Relaxed crystal structures

BaAl2Te4 (Cccm), relaxed in r2SCAN+rVV10:
{"group": "Cccm", "cell": {"a": 6.72, "b": 12.098, "c": 12.133}, "sites": [["Ba", "4a", 0, 0, 0.25], ["Al", "8l", 0.0006, 0.255, 0], ["Te", "8k", 0.25, 0.25, 0.1672], ["Te", "8l", 0.2432, 0.9173, 0]]}

RaAl2Te4 (Cccm), relaxed in r2SCAN+rVV10:
{"group": "Cccm", "cell": {"a": 6.717, "b": 12.353, "c": 12.379}, "sites": [["Ra", "4a", 0, 0, 0.25], ["Al", "8l", 0.0005, 0.2539, 0], ["Te", "8k", 0.25, 0.25, 0.164], ["Te", "8l", 0.2451, 0.914, 0]]}

RaAl2Po4 (Cccm), relaxed in r2SCAN+rVV10:
{"group": "Cccm", "cell": {"a": 6.88, "b": 12.623, "c": 12.628}, "sites": [["Ra", "4a", 0, 0, 0.25], ["Al", "8l", 0.0003, 0.2522, 0], ["Po", "8k", 0.25, 0.25, 0.1684], ["Po", "8l", 0.2483, 0.9184, 0]]}

RaAl2Po2Te2 (Cccm), relaxed in r2SCAN+rVV10:
{"group": "Cccm", "cell": {"a": 6.81, "b": 12.578, "c": 12.428}, "sites": [["Ra", "4a", 0, 0, 0.25], ["Al", "8l", -0.0039, 0.2544, 0], ["Po", "8k", 0.25, 0.25, 0.1696], ["Te", "8l", 0.2433, 0.9123, 0]]}

K4Te3 (P4/mmm), relaxed in r2SCAN+rVV10:
{"group": "P4/mmm", "cell": {"a": 9.054, "c": 3.503}, "sites": [["K", "4j", 0.2277, 0.2277, 0], ["Te", "1b", 0, 0, 0.5], ["Te", "2e", 0, 0.5, 0.5]]}

RaAl2Te4 (Cccm), relaxed in r2SCAN:
{"group": "Cccm", "cell": {"a": 6.753, "b": 12.5, "c": 12.534}, "sites": [["Ra", "4a", 0, 0, 0.25], ["Al", "8l", 0.0006, 0.2546, 0], ["Te", "8k", 0.25, 0.25, 0.1618], ["Te", "8l", 0.2429, 0.9117, 0]]}

RaAl2Te4 (P4/nbm), relaxed in r2SCAN+rVV10:
{"group": "P4/nbm", "origin": 2, "cell": {"a": 8.726, "c": 6.709}, "sites": [["Ra", "2a", 0.25, 0.25, 0], ["Al", "2c", 0.75, 0.25, 0], ["Al", "2d", 0.75, 0.25, 0.5], ["Te", "8m", 0.5855, 0.4145, 0.252]]}

RaAl2Te4 (Fddd), relaxed in r2SCAN+rVV10:
{"group": "Fddd", "origin": 2, "cell": {"a": 23.989, "b": 24.632, "c": 13.973}, "sites": [["Ra", "8a", 0.125, 0.125, 0.125], ["Ra", "8b", 0.125, 0.125, 0.625], ["Ra", "16f", 0.125, 0.8738, 0.125], ["Al", "32h", -0.0116, -0.0005, 0.1206], ["Al", "32h", 0.0534, -0.0003, 0.4198], ["Te", "32h", -0.0005, 0.0817, 0.0012], ["Te", "32h", 0.0002, 0.0818, 0.4988], ["Te", "32h", 0.1746, -0.0009, 0.0126], ["Te", "32h", 0.3443, -0.0008, 0.0082]]}

RaAl2Te4 (I422), relaxed in r2SCAN+rVV10:
{"group": "I422", "cell": {"a": 8.741, "c": 6.698}, "sites": [["Ra", "2a", 0, 0, 0], ["Al", "4c", 0, 0.5, 0], ["Te", "8j", 0.1643, 0.6643, 0.25]]}
